Computed properties of Na2SbO3F (I4mm)

This crystal was built from Rb2NbO3F (I4mm; itself a constructed crystal) by replacing Rb by K, then replacing Nb by Sb, then replacing K by Na.

Method
Structure relaxed by r2SCAN in our DFT code. Also run on that structure: the hybrid HSE06 (VASP). Relaxed separately: PBEsol (our DFT code).

Computing times, on virtual CPUs of a shared Intel Xeon server
Method | k-points | One run
r2SCAN (our DFT code) | 7×7×7 | 42 s on 1 CPU
PBEsol (our DFT code) | 7×7×7 | 46 s on 1 CPU
r2SCAN+D3(BJ) (our DFT code) | 7×7×7 | 81 s on 1 CPU
HSE06 (VASP) | 4×4×4 | not given
HISS (our DFT code) | 4×4×4 | 76 s on 1 CPU
RPA@r2SCAN (VASP) | n/a | not given
One run is the wall time to compute the 7-atom cell from scratch, at fixed geometry with those k-points, plus any analysis of its bands, orbitals and charges, which differs between methods. The RPA's time for a cell covers about twenty starts of its program, on the primitive cell and several k-meshes, which count as one run.

A machine-learned potential finds that this structure, once disturbed, distorts and gains at least 39 meV per atom. Spin-orbit coupling is left out of the properties listed below, though the crystal holds Sb.

Structure
The crystal is tetragonal (I4mm). Its primitive cell in POSCAR format:
Na2SbO3F
1.0
0 -3.8667 0
-3.8667 0 0
1.9334 -1.9334 -6.0713
O F Na Sb
3 1 2 1
Direct
0.4933 0.5067 0.0135
0.6722 0.8278 0.6555
0.1722 0.3278 0.6555
0.8174 0.1826 0.3652
0.998 0.002 0.0041
0.307 0.693 0.3859
0.6485 0.3515 0.703

Stability
At 0 K, r2SCAN finds no imaginary vibration at the zone centre, though the machine-learned potential SevenNet-0 finds it unstable, with imaginary vibration in a supercell of 56 atoms (down to 138i cm⁻¹). The RPA's numerical error is about 5 meV per atom in a crystal with a clear gap and 15 in one without, or at times three times that, so it doesn't resolve smaller differences. In RPA@r2SCAN (VASP), at the r2SCAN geometry, this crystal's formation energy from the elements is −1.986 eV/atom.

Properties
Band gap (eV): r2SCAN gives 2.31, HSE06 gives 3.28, PBEsol gives 1.44
Formation energy (eV/atom): r2SCAN gives −1.967, PBEsol gives −1.805
Volume per atom (Å³): r2SCAN gives 12.97, PBEsol gives 13.16
Mean static permittivity: r2SCAN gives 24.2, PBEsol gives 33.7
Bulk modulus (GPa): PBEsol gives 89
Harmonic-mean electron mass (m_e): r2SCAN gives 0.414, PBEsol gives 0.398

In r2SCAN the gap is indirect; the valence edge is mainly O p. The hybrid HISS in our DFT code disagrees on the band gap, giving 4.40 eV.